Relaxed structures from a DFT study of the aqueous cleavage of the Si-O bond of Si(OH)2F-OSi(OH)3 (a cluster model of SiO2) by H3PO4; 3 further explicit waters

They can include metastable forms and fragments. Learned potentials proposed many of the starting structures.

The reactants' complex (1 F, 14 H, 13 O, 1 P and 2 Si atoms, singlet), relaxed in B3LYP-D4 in a continuum of water:
31
pbc="F F F"
O -1.818 -1.92 1.569
Si -1.579 -1.538 0.006
O -0.004 -1.844 -0.333
O -2.616 -2.365 -0.939
O -1.907 0.031 -0.299
Si -1.705 1.579 0.126
O -0.58 2.285 -0.822
O -1.343 1.788 1.679
F -3.104 2.319 -0.141
O 1.688 -1.784 1.724
P 1.434 -0.444 2.543
O 2.157 -0.742 3.933
O 2.197 0.713 1.947
O -0.051 -0.24 2.727
O 1.942 1.514 -0.375
O 1.347 -0.367 -2.093
O -0.438 1.309 -3.318
H -1.218 -1.421 2.181
H 0.465 -1.345 -1.057
H -2.57 -3.332 -0.968
H 1.048 1.955 -0.448
H -0.821 1.066 2.142
H 1.089 -1.876 0.928
H 1.711 -1.408 4.484
H 2.042 1.145 0.626
H -0.571 2.026 -1.785
H 1.866 0.732 -1.011
H 0.744 0.158 -2.675
H 1.992 -0.801 -2.674
H -1.262 0.911 -3.643
H -0.135 1.894 -4.032

The products' complex (1 F, 14 H, 13 O, 1 P and 2 Si atoms, singlet), relaxed in B3LYP-D4 in a continuum of water:
31
pbc="F F F"
O -1.265 0.202 1.553
Si 0.014 -0.113 2.555
O -0.049 0.729 3.945
O -0.077 -1.674 2.993
O 1.4 0.258 1.758
Si 0.686 2.465 -0.693
O 1.65 2.702 0.577
O -0.859 2.272 -0.244
F 0.855 3.753 -1.623
O 1.6 -1.037 -0.568
P 1.011 -0.377 -1.783
O 1.853 -0.69 -3.094
O -0.419 -0.711 -2.125
O 1.163 1.207 -1.629
O -1.778 -1.695 -0.24
O -2.357 1.251 -2.122
O 0.228 -3.083 0.623
H -1.208 1.005 0.981
H -0.126 1.695 3.926
H 0.042 -2.336 2.274
H 1.726 1.929 1.187
H -1.508 1.96 -0.955
H 1.571 -0.257 0.919
H 2.814 -0.562 -3.005
H -1.273 -1.294 -1.059
H -1.14 -2.413 0.089
H -1.725 -0.976 0.464
H -1.725 0.527 -2.337
H -2.422 1.79 -2.925
H 0.451 -4.008 0.438
H 0.866 -2.517 0.121

An intermediate (1 F, 14 H, 13 O, 1 P and 2 Si atoms, singlet), relaxed in B3LYP-D4 in a continuum of water:
31
pbc="F F F"
O -0.282 -0.532 2.831
Si -0.91 0.869 2.275
O -1.995 1.264 3.426
O 0.231 2.062 2.133
O -1.578 0.728 0.811
Si -1.46 -0.213 -0.551
O -0.823 0.451 -1.971
O -1.867 -1.833 -0.465
F -3.035 0.213 -1.039
O 1.386 -0.989 -2.272
P 1.579 -1.054 -0.696
O 2.717 -0.2 -0.23
O 1.904 -2.547 -0.364
O 0.23 -0.662 -0.071
O -0.229 -3.985 -0.433
O 0.726 2.749 -1.831
O 2.071 2.203 0.253
H 0.224 -1.045 2.18
H -2.453 2.116 3.376
H 0.613 2.427 2.948
H -1.497 0.713 -2.618
H -2.792 -2.021 -0.685
H 0.607 -0.415 -2.495
H 2.385 1.231 0.085
H 1.281 2.801 -2.626
H -0.358 -4.479 0.391
H -0.891 -3.247 -0.407
H 0.182 1.934 -1.941
H 1.094 -3.176 -0.396
H 1.383 2.161 0.986
H 1.557 2.475 -0.605

An intermediate (1 F, 14 H, 13 O, 1 P and 2 Si atoms, singlet), relaxed in B3LYP-D4 in a continuum of water:
31
pbc="F F F"
O 0.223 2.777 0.157
Si 0.88 1.655 1.129
O 2.32 1.1 0.619
O 1.006 2.347 2.595
O -0.183 0.349 1.163
Si 0.096 -1.354 1.949
O -1.55 -1.44 2.047
O 1.071 -0.545 3.016
F 0.355 -2.854 2.67
O 1.576 -0.475 -1.464
P 0.815 -1.677 -1.019
O -0.656 -1.726 -1.533
O 1.47 -3.043 -1.479
O 0.811 -1.888 0.517
O 0.451 1.838 -2.388
O -2.484 0.852 0.317
O -1.829 0.444 -2.283
H 0.278 2.588 -0.813
H 2.269 0.51 -0.172
H 1.167 1.718 3.318
H -1.886 -2.271 2.414
H 1.546 -1.107 3.646
H 0.969 1.015 -2.215
H -2.395 0.386 -3.068
H 1.618 -3.119 -2.438
H -1.092 1.074 -2.494
H 0.889 2.299 -3.12
H -3.061 0.132 0.618
H -1.163 0.541 0.82
H -1.104 -0.864 -1.848
H -2.406 0.739 -0.663
